Relaxed point defects in Ba3BiN (P63/mmc)

Each is one defect in a periodic cell, named by the atoms that it adds and removes. Nearby atoms may have rearranged, and its site needn't be the most stable one. Unless it was free, the lattice is the bulk crystal's, which may come from another functional.

One N vacancy (Ba36Bi12N11), relaxed in r2SCAN:
59
Lattice="0 13.3179 0 11.5336 -6.6589 0 0 0 -13.4342" pbc="T T T"
Bi 3.816 -2.203 -11.756
Ba 7.676 -2.095 -11.758
Ba 9.51 1.036 -11.758
Ba 5.882 1.059 -11.758
Bi 0 4.407 -11.756
Bi 7.717 4.456 -11.756
Ba 3.858 4.564 -11.758
Ba 2.024 7.695 -11.758
Ba 5.652 7.718 -11.758
Ba 9.626 -5.558 -11.613
Ba 1.908 1.101 -11.613
Ba 0 11.115 -11.613
N 0 0 -10.161
N 7.689 0 -10.08
N 3.845 6.659 -10.08
Bi 7.71 -4.451 -8.396
Ba 1.837 -1.06 -8.367
Ba 5.88 -1.055 -8.398
Ba 9.508 -1.039 -8.398
Ba 0 2.121 -8.367
Ba 7.68 2.095 -8.398
Bi 3.824 2.208 -8.396
Ba 2.026 5.62 -8.398
Ba 5.654 5.604 -8.398
Ba 9.697 5.598 -8.367
Ba 3.854 8.754 -8.398
Bi 0 8.902 -8.396
N 0 0 -6.717
N 7.689 0 -6.717
N 3.845 6.659 -6.717
Ba 9.697 -5.598 -5.068
Ba 1.837 1.06 -5.068
Ba 0 11.197 -5.068
Bi 3.824 -2.208 -5.038
Ba 7.68 -2.095 -5.036
Ba 9.508 1.039 -5.036
Ba 5.88 1.055 -5.036
Bi 0 4.416 -5.038
Bi 7.71 4.451 -5.038
Ba 3.854 4.564 -5.036
Ba 2.026 7.698 -5.036
Ba 5.654 7.714 -5.036
N 7.689 0 -3.354
N 3.845 6.659 -3.354
N 0 0 -3.273
Ba 1.908 -1.101 -1.821
Ba 0 2.203 -1.821
Ba 9.626 5.558 -1.821
Bi 7.717 -4.456 -1.678
Ba 5.882 -1.059 -1.677
Ba 9.51 -1.036 -1.677
Ba 7.676 2.095 -1.677
Bi 3.816 2.203 -1.678
Ba 2.024 5.623 -1.677
Ba 5.652 5.6 -1.677
Ba 3.858 8.754 -1.677
Bi 0 8.911 -1.678
N 7.689 0 0
N 3.845 6.659 0
